Relaxed surfaces of Sc2HfO5 (P-1)

Miller indices refer to the conventional cell with roughly a = 6.1 Å, b = 8.6 Å, c = 7.9 Å, alpha = 68.6°, beta = 75.0°, gamma = 90.0°. A slab's termination, or an adsorbate's site, needn't be the most stable one. Unless it was free, the lattice is the bulk crystal's, which may come from another functional.

A (-112) slab (16 Hf, 80 O and 32 Sc atoms), relaxed in r2SCAN:
128
Lattice="10.6348 0 0 -0.2714 12.1232 0 0 0 25.6898" pbc="T T F"
O 4.379 7.515 7.535
O 2.491 4.633 7.575
O 6.023 10.519 7.628
O 0.908 7.688 7.673
O 2.559 10.51 7.71
O 7.725 1.582 7.875
O 9.73 4.794 7.911
O 4.675 1.466 8.016
O 7.689 7.351 7.981
O 6.219 4.557 8.082
Sc 8.112 3.509 8.321
Sc 2.619 6.593 8.281
Sc 9.694 6.852 8.319
Sc 4.326 9.507 8.302
Hf 6.295 0.265 8.443
Sc 4.179 3.606 8.44
Hf 5.876 6.571 8.539
Sc 3.019 0.343 8.691
Hf 0.892 3.934 8.721
Hf 1.081 9.465 8.658
Sc 7.56 9.39 8.756
Sc 9.727 0.514 8.878
O 9.64 8.914 8.931
O 2.434 2.512 9.012
O 9.969 2.463 9.026
O 0.612 11.68 8.969
O 7.9 11.419 9.204
O 4.091 5.722 9.469
O 2.688 8.508 9.513
O 5.821 8.632 9.528
O 4.261 11.304 9.519
O 1.189 5.676 9.609
O 9.387 6.562 10.339
O 6.347 0.724 10.44
O 7.948 3.554 10.376
O 4.613 3.421 10.472
O 6.352 6.321 10.537
O 2.754 0.647 10.793
O 0.619 9.637 10.758
O 9.878 0.529 10.946
O 0.784 3.372 10.876
O 8.006 9.479 10.936
Sc 2.774 2.684 11.178
Hf 9.668 8.36 11.227
Sc 0.889 11.58 11.209
Sc 7.623 11.644 11.301
Sc 6.248 2.555 11.393
Hf 9.561 2.605 11.365
Sc 7.966 5.476 11.405
Hf 4.628 5.446 11.457
Sc 6.294 8.414 11.547
Sc 0.801 5.382 11.611
Sc 2.522 8.547 11.562
Hf 4.306 11.813 11.552
O 2.767 4.699 11.908
O 4.343 7.503 11.903
O 5.904 10.609 11.907
O 0.882 7.388 11.998
O 2.733 10.505 11.972
O 9.568 4.578 12.33
O 7.834 1.728 12.352
O 6.287 4.441 12.419
O 4.848 1.513 12.461
O 7.909 7.217 12.453
O 2.429 2.437 13.229
O 9.732 8.856 13.236
O 10.078 2.222 13.338
O 0.719 11.632 13.271
O 8.073 11.495 13.36
O 4.273 5.568 13.718
O 6.124 8.685 13.692
O 1.102 5.464 13.783
O 2.663 8.57 13.787
O 4.239 11.374 13.782
Hf 2.7 4.26 14.137
Sc 4.484 7.526 14.127
Sc 0.712 7.659 14.143
Sc 6.205 10.691 14.079
Hf 2.378 10.627 14.233
Hf 8.352 1.345 14.324
Sc 1.029 1.395 14.297
Sc 9.675 10.597 14.284
Sc 10.017 4.429 14.389
Sc 4.504 1.266 14.512
Sc 6.117 4.493 14.481
Hf 7.973 7.713 14.463
O 8.034 3.421 14.744
O 6.494 0.578 14.814
O 9.634 6.594 14.754
O 4.523 3.302 14.897
O 6.387 6.436 14.932
O 2.664 0.529 15.218
O 0.93 3.225 15.25
O 0.654 9.752 15.152
O 9.964 0.396 15.314
O 8.254 9.511 15.351
O 5.817 10.397 16.081
O 2.745 4.769 16.171
O 1.185 7.441 16.161
O 4.318 7.565 16.177
O 2.915 10.351 16.221
O 9.741 4.654 16.485
O 4.843 1.438 16.678
O 7.943 1.487 16.663
O 6.394 4.393 16.721
Sc 8.185 3.436 16.811
O 8 7.159 16.758
Sc 10.08 6.683 16.934
Hf 6.385 0.016 16.969
Sc 4.258 3.606 16.999
Hf 5.925 6.608 17.032
Hf 0.983 3.685 17.246
Hf 1.13 9.502 17.151
Sc 3.099 0.344 17.25
Sc 9.8 0.441 17.369
Sc 2.68 6.566 17.388
Sc 7.947 9.221 17.371
Sc 4.387 9.48 17.409
O 0.787 11.516 17.608
O 2.602 2.484 17.674
O 9.952 8.722 17.709
O 10.187 2.368 17.815
O 7.911 11.279 17.779
O 4.447 5.563 17.979
O 6.098 8.385 18.017
O 0.983 5.554 18.062
O 4.515 11.44 18.115
O 2.627 8.558 18.155

A (211) slab (16 Hf, 80 O and 32 Sc atoms), relaxed in r2SCAN:
128
Lattice="9.2195 0 0 -2.52 13.7466 0 0 0 25.7794" pbc="T T F"
O 3.77 5.117 7.455
O 0.478 6.164 7.532
O 4.324 1.554 7.718
O 6.942 4.094 7.685
O 7.731 0.707 7.896
O 0.956 2.711 7.869
O 3.192 8.353 7.915
O 2.234 12.279 7.926
O 6.23 7.198 8.019
O -0.826 13.407 8.048
Hf 4.983 3.6 8.284
Sc 1.67 4.654 8.266
Hf 5.803 0.259 8.455
Sc 2.396 1.525 8.535
Sc 8.169 2.687 8.545
Sc 7.867 5.899 8.455
Sc 0.348 11.764 8.518
Sc 6.453 12.879 8.451
Hf 4.33 6.737 8.601
Sc 1.284 7.814 8.562
O 1.276 9.94 8.583
Hf 3.291 10.394 8.624
Sc 6.925 8.984 8.807
O -1.654 10.983 8.949
O 4.545 12.114 8.908
O -0.652 7.835 9.201
O 5.081 9.488 9.163
O 6.125 2.259 9.391
O 3.131 3.321 9.429
O 2.357 6.248 9.425
O -0.166 4.487 9.466
O 5.245 5.091 9.58
O 6.531 13.055 10.385
O 2.931 13.727 10.397
O 0.447 11.879 10.517
O 8.387 2.19 10.605
O 3.338 10.437 10.646
O 2.226 1.074 10.665
O 4.439 7.312 10.805
O 7.484 6.151 10.886
O 1.352 8.355 10.929
O 6.969 9.061 10.857
Hf -1.632 11.29 11.114
Sc 4.362 12.379 11.11
Hf -0.612 7.805 11.341
Sc 4.996 9.218 11.255
Sc 6.41 1.863 11.393
Sc 2.493 6.661 11.41
Sc 2.973 3.004 11.473
Hf -0.567 4.302 11.455
Sc 5.617 5.582 11.464
Sc 1.529 10.366 11.572
Hf 0.377 0.927 11.672
Sc 1.118 13.581 11.682
O 6.701 3.861 11.872
O 1.035 3.055 12.004
O 3.596 4.923 12.036
O 0.587 6.014 11.961
O 4.485 1.748 12.109
O 5.726 11.056 12.116
O 7.524 0.262 12.237
O -0.411 10.024 12.23
O 2.464 12.139 12.426
O -1.138 12.841 12.366
O 2.609 6.995 13.414
O -0.992 7.697 13.354
O 5.687 5.827 13.542
O 1.883 9.811 13.549
O 0.395 1.166 13.743
O -0.494 4.341 13.671
O 4.965 8.78 13.664
O 3.404 0.075 13.818
O 2.956 3.034 13.775
O 6.51 2.227 13.908
Hf 3.614 5.162 14.107
Sc 0.354 6.255 14.098
Sc -0.058 9.469 14.207
Sc 7.594 0.507 14.315
Hf 4.559 1.787 14.324
Sc 1.018 3.085 14.307
Sc 6.801 4.226 14.387
Hf 2.084 12.031 14.439
Sc -1.022 13.174 14.37
Sc 5.695 10.618 14.524
Sc 6.329 7.457 14.669
Hf 3.104 8.546 14.665
O 3.721 10.775 14.923
O 0.119 11.481 14.85
O 3.207 13.685 14.894
O 6.252 12.523 14.975
O 1.766 5.015 15.114
O 7.353 9.399 15.133
O 4.824 3.899 15.174
O 1.024 7.957 15.263
O 7.76 6.109 15.382
O 4.16 6.78 15.394
O 7.966 0.998 16.199
O 4.158 1.602 16.314
O 0.86 2.767 16.351
O 7.086 3.83 16.388
O -0.885 13.588 16.355
O 5.61 10.348 16.616
O 2.123 12 16.578
O 3.125 8.853 16.831
O 6.146 7.722 16.871
Sc 3.765 10.851 16.972
Sc 5.042 3.402 17.235
Sc 1.596 4.564 17.245
Hf 7.4 9.441 17.156
O 0.196 9.895 17.197
Sc 0.188 12.021 17.217
Hf 6.361 13.098 17.179
Sc 5.344 0.19 17.324
Hf 7.408 5.829 17.325
Sc 4.238 6.956 17.328
Sc 1.123 8.071 17.261
Sc 2.322 1.434 17.513
Hf 8.228 2.489 17.496
O 2.297 6.428 17.731
O 4.461 12.638 17.76
O 3.036 3.377 17.911
O 5.48 5.382 17.884
O -0.762 7.556 17.853
O -1.72 11.482 17.864
O 6.269 1.994 18.095
O -0.333 4.535 18.061
O 0.994 13.672 18.247
O 0.222 0.972 18.325

A (101) slab (8 Hf, 40 O and 16 Sc atoms), relaxed in r2SCAN:
64
Lattice="8.5425 0 0 -2.798 8.1679 0 0 0 24.2288" pbc="T T F"
O 0.894 2.536 7.533
O -0.859 6.647 7.549
O 6.274 4.087 7.591
O 2.306 5.064 7.625
Sc 4.294 4.549 7.712
O 7.9 0.403 7.859
O 3.499 0.625 7.881
Sc 7.442 2.427 7.912
Sc 1.13 6.751 7.938
Sc 1.42 0.527 8.087
O 4.872 5.887 8.918
Hf 1.556 3.723 9.092
Hf -1.56 5.488 9.08
O 3.776 3.378 9.183
O 6.208 1.661 9.358
O 2.407 7.531 9.392
O -0.501 3.496 9.549
O 0.514 5.737 9.562
Hf 4.43 7.832 9.616
Hf 4.172 1.319 9.665
O 1.909 1.747 9.781
O -1.941 7.445 9.797
O 2.113 4.29 11.061
Sc 1.72 6.519 11.142
O 3.407 0.133 11.161
Sc 6.961 2.752 11.153
Sc 4.201 4.4 11.193
O 6.35 4.801 11.181
Sc 1.391 0.503 11.33
O 7.771 0.82 11.303
O 3.827 6.447 11.33
O 4.945 2.422 11.431
O 0.799 5.745 12.798
O 1.917 1.721 12.899
O -2.027 7.348 12.926
Sc 4.353 7.665 12.899
O -0.605 3.367 13.048
Sc 1.544 3.768 13.036
Sc 4.025 1.648 13.087
Sc -1.217 5.416 13.076
O 2.338 8.035 13.068
O 3.632 3.877 13.168
O 7.686 0.723 14.431
O 3.836 6.421 14.448
Hf 1.314 0.336 14.613
Hf 1.572 6.849 14.564
O 5.231 2.431 14.667
O 6.245 4.672 14.68
O 3.337 0.637 14.837
O -0.463 6.507 14.871
O 1.968 4.79 15.046
Hf 7.305 2.68 15.149
Hf 4.189 4.445 15.136
O 0.872 2.281 15.311
Sc 4.324 7.64 16.142
Sc 4.615 1.417 16.291
Sc -1.697 5.741 16.317
O 2.245 7.543 16.348
O -2.156 7.765 16.369
Sc 1.451 3.618 16.517
O 3.438 3.104 16.604
O -0.529 4.081 16.638
O 6.603 1.521 16.679
O 4.851 5.632 16.696

A (031) slab (16 Hf, 80 O and 32 Sc atoms), relaxed in r2SCAN:
128
Lattice="6.1952 0 0 -0.1836 21.0321 0 0 0 25.4784" pbc="T T F"
O 0.136 14.882 7.489
O 0.377 4.471 7.621
O 3.149 13.202 7.618
O 3.551 2.415 7.832
O 0.485 11.087 7.787
O 3.444 20.458 7.815
O 0.328 1.034 7.887
O 3.362 16.41 7.869
O 0.423 7.964 7.967
O 3.197 9.739 7.959
Sc 5.484 13.078 8.221
Hf 2.325 0.84 8.385
Sc 2.445 4.15 8.378
Sc 5.302 9.664 8.446
Hf 2.358 11.591 8.445
Sc 2.045 14.885 8.406
Sc 5.594 2.867 8.482
Sc 5.364 20.268 8.482
Sc 2.347 8.012 8.634
Hf 5.252 16.23 8.65
Sc 2.638 18.251 8.606
Hf 5.908 6.163 8.696
O 4.74 18.341 8.908
O 4.271 7.508 8.973
O 1.192 19.824 8.97
O 1.032 16.772 9.088
O 4.444 4.594 9.231
O 1.769 5.965 9.193
O 4.551 11.534 9.232
O 1.487 2.899 9.435
O 1.072 13.202 9.37
O 4.731 14.467 9.469
O 2.607 0.804 10.362
O 5.077 20.45 10.44
O 5.66 9.395 10.536
O 2.272 11.264 10.478
O 5.477 2.402 10.597
O 2.637 18.183 10.637
O 5.834 6.502 10.719
O 2.26 8.146 10.685
O 2.399 15.046 10.747
O 5.136 16.676 10.818
Sc 1.435 20.059 11.034
Hf 4.328 7.887 11.189
Sc 4.514 11.237 11.187
Sc 1.1 16.595 11.178
Hf 4.528 18.638 11.224
Sc 4.769 4.266 11.348
Sc 1.546 6.147 11.308
Hf 1.329 2.357 11.417
Hf 1.567 13.178 11.408
Sc 4.354 14.842 11.392
Sc 1.363 9.85 11.535
Sc 4.392 0.946 11.561
O 0.704 4.324 11.798
O 3.518 5.931 11.81
O 0.122 14.59 11.908
O 0.379 18.568 11.941
O 3.261 2.793 11.978
O 3.633 12.93 11.955
O 0.214 11.587 12.119
O 0.667 0.562 12.165
O 3.565 9.78 12.214
O 3.162 20.222 12.279
O 4.76 7.805 13.2
O 1.243 6.433 13.314
O 4.356 18.247 13.264
O 1.512 16.44 13.359
O 4.844 4.202 13.501
O 1.347 9.459 13.538
O 4.289 15.097 13.524
O 1.604 13.437 13.57
O 4.587 1.064 13.668
O 1.206 2.671 13.681
Sc 3.714 6.049 13.918
Sc 0.363 18.177 13.944
Sc 3.336 2.729 14.131
Hf 0.581 4.638 14.062
Sc 3.567 13.185 14.087
Hf 0.16 14.849 14.07
Sc 0.364 0.847 14.17
Hf 3.394 9.389 14.254
Sc 0.626 11.431 14.301
Sc 3.407 16.79 14.292
Hf 3.593 20.14 14.29
Sc 0.291 7.968 14.444
O 2.786 11.351 14.66
O 5.523 12.98 14.732
O 2.271 0.493 14.76
O 5.285 9.844 14.841
O 5.662 19.881 14.793
O 2.628 4.592 14.881
O 2.262 18.631 14.943
O 2.844 7.577 15.038
O 5.649 16.763 15
O 5.498 6.19 15.116
O 0.423 4.096 16.043
O 3.191 13.56 16.01
O 0.654 14.825 16.108
O 3.662 2.4 16.247
O 3.37 16.493 16.247
O 0.141 1.03 16.285
O 0.695 11.255 16.39
O 0.535 8.203 16.508
O 3.651 20.518 16.505
O 3.181 9.686 16.57
Hf 2.197 0.832 16.783
Hf 2.669 11.797 16.829
Sc 5.575 20.015 16.845
Sc 5.283 9.776 16.872
Sc 2.511 4.128 16.996
Sc 2.558 7.759 16.997
Hf 5.563 16.436 17.033
Sc 2.619 18.362 17.032
Sc 5.66 2.844 17.1
Hf 5.781 6.155 17.094
Sc 5.876 13.142 17.073
Sc 2.437 14.949 17.257
O 4.725 18.288 17.52
O 1.303 20.063 17.511
O 4.554 4.58 17.646
O 1.582 5.961 17.591
O 4.559 11.617 17.609
O 4.477 7.569 17.663
O 1.241 16.94 17.691
O 1.533 2.524 17.858
O 4.773 14.824 17.86
O 1.591 13.145 17.989

A (-112) slab (24 Hf, 120 O and 48 Sc atoms), relaxed in r2SCAN with the first 64 atoms held:
192
Lattice="10.6348 0 0 -0.2714 12.1232 0 0 0 31.4445" pbc="T T F"
O 10.081 2.219 13.346
O 2.463 2.429 13.255
O 9.744 8.816 13.277
O 8.06 11.524 13.348
O 0.713 11.619 13.271
O 4.279 5.57 13.695
O 6.135 8.73 13.683
O 1.111 5.45 13.811
O 2.633 8.544 13.808
O 4.227 11.363 13.797
Hf 2.727 4.25 14.133
Sc 4.537 7.515 14.08
Sc 6.229 10.748 14.088
Sc 0.676 7.617 14.156
Hf 2.337 10.627 14.231
Sc 1.025 1.395 14.3
Hf 8.36 1.387 14.336
Sc 9.672 10.618 14.267
Sc 10.021 4.397 14.411
Hf 7.969 7.764 14.434
Sc 4.468 1.266 14.479
Sc 6.16 4.499 14.487
O 6.47 0.65 14.77
O 8.064 3.47 14.759
O 9.586 6.564 14.756
O 4.562 3.283 14.884
O 6.418 6.444 14.873
O 2.637 0.49 15.219
O 0.616 9.795 15.221
O 9.984 0.395 15.296
O 0.953 3.198 15.29
O 8.234 9.584 15.312
O 4.404 7.56 16.149
O 5.883 10.493 16.132
O 2.8 4.757 16.154
O 1.116 7.465 16.225
O 2.866 10.283 16.223
O 7.97 1.511 16.572
O 9.826 4.671 16.561
O 4.802 1.39 16.688
O 6.324 4.485 16.686
O 7.918 7.304 16.674
Hf 6.418 0.19 17.01
Sc 8.228 3.456 16.957
Sc 4.367 3.557 17.034
Sc 9.92 6.688 16.965
Sc 2.728 6.559 17.144
Hf 6.028 6.568 17.108
Hf 1.144 9.451 17.213
Sc 4.445 9.459 17.178
Sc 3.077 0.338 17.288
Hf 1.026 3.705 17.312
Sc 9.851 0.439 17.365
Sc 7.887 9.33 17.357
O 2.642 2.505 17.634
O 9.889 8.714 17.648
O 0.848 11.534 17.636
O 10.109 2.385 17.75
O 7.982 11.347 17.761
O 4.307 5.735 18.099
O 6.057 8.554 18.096
O 1.29 5.525 18.19
O 2.769 8.459 18.173
O 4.372 11.262 18.168
O 4.374 7.518 7.54
O 2.489 4.631 7.578
O 6.017 10.522 7.622
O 0.907 7.681 7.681
O 2.552 10.505 7.718
O 7.731 1.586 7.866
O 9.737 4.793 7.911
O 4.674 1.462 8.01
O 7.685 7.355 7.969
O 6.219 4.56 8.072
Sc 8.116 3.513 8.318
Sc 2.618 6.591 8.289
Sc 9.686 6.853 8.314
Sc 4.323 9.507 8.303
Hf 6.298 0.271 8.436
Sc 4.177 3.604 8.436
Hf 5.877 6.569 8.535
Sc 3.016 0.339 8.69
Hf 0.896 3.931 8.73
Sc 7.564 9.396 8.745
Hf 1.075 9.457 8.669
Sc 9.725 0.517 8.875
O 9.636 8.912 8.926
O 2.439 2.506 9.013
O 9.969 2.466 9.036
O 0.602 11.669 8.972
O 7.902 11.421 9.189
O 4.092 5.721 9.466
O 2.683 8.504 9.528
O 5.829 8.641 9.524
O 4.259 11.303 9.519
O 1.196 5.667 9.625
O 9.379 6.559 10.328
O 6.356 0.73 10.428
O 7.95 3.565 10.368
O 4.614 3.424 10.465
O 6.353 6.32 10.528
O 2.737 0.632 10.79
O 0.607 9.623 10.773
O 9.874 0.529 10.945
O 0.796 3.354 10.888
O 8.018 9.501 10.938
Sc 2.79 2.667 11.184
Hf 9.651 8.341 11.243
Sc 0.871 11.574 11.202
Sc 7.622 11.656 11.294
Sc 6.249 2.554 11.389
Hf 9.557 2.611 11.363
Sc 7.964 5.474 11.41
Hf 4.637 5.44 11.45
Sc 6.298 8.442 11.533
Hf 4.294 11.795 11.55
Sc 0.811 5.362 11.623
Sc 2.503 8.534 11.581
O 2.773 4.685 11.913
O 4.352 7.513 11.902
O 5.905 10.624 11.904
O 0.864 7.368 12.012
O 2.723 10.492 11.986
O 7.836 1.758 12.347
O 9.577 4.576 12.334
O 4.822 1.502 12.427
O 6.29 4.443 12.403
O 7.911 7.25 12.417
O 6.477 0.704 19.027
O 8.098 3.511 19.041
O 9.566 6.452 19.018
O 4.811 3.379 19.111
O 6.552 6.196 19.097
O 2.889 0.586 19.432
O 10.036 0.442 19.543
O 0.98 3.27 19.531
O 8.212 9.454 19.54
O 0.759 9.586 19.458
Sc 2.942 2.592 19.821
Hf 9.823 8.282 19.895
Sc 0.978 11.543 19.864
Sc 7.819 11.635 19.911
Sc 6.424 2.48 20.034
Hf 9.751 2.514 19.994
Hf 4.831 5.344 20.081
Sc 8.139 5.4 20.055
Sc 6.494 8.421 20.15
Sc 2.611 8.504 20.243
Hf 4.465 11.737 20.202
Sc 0.964 5.287 20.26
O 4.514 7.425 20.499
O 6.098 10.576 20.506
O 2.958 4.6 20.556
O 1.016 7.322 20.654
O 2.875 10.455 20.672
O 8.035 1.635 20.916
O 9.774 4.531 20.98
O 8.032 7.224 21.017
O 5.009 1.395 21.116
O 6.438 4.39 21.076
O 2.557 2.288 21.82
O 9.858 8.774 21.925
O 8.288 11.437 21.92
O 0.799 11.574 21.917
O 10.296 2.233 21.979
O 6.214 8.656 22.255
O 1.315 5.449 22.432
O 4.419 5.489 22.409
O 2.879 8.409 22.473
O 4.481 11.166 22.519
Sc 4.663 7.438 22.569
Hf 2.857 4.024 22.715
Sc 6.553 10.681 22.699
Sc 0.737 7.616 22.754
Hf 2.407 10.621 22.776
Hf 8.511 1.386 22.91
Sc 10.211 4.35 23.009
Hf 8.09 7.684 23.009
Sc 4.702 1.101 23.13
Sc 6.272 4.441 23.126
Sc 9.794 10.571 23.142
Sc 1.135 1.363 23.155
O 8.169 3.395 23.372
O 9.714 6.492 23.434
O 6.703 0.6 23.475
O 4.651 3.162 23.533
O 6.657 6.368 23.578
O 0.93 9.573 23.727
O 2.846 0.273 23.764
O 8.099 9.556 23.822
O 10.013 0.436 23.905
O 1.264 3.323 23.866
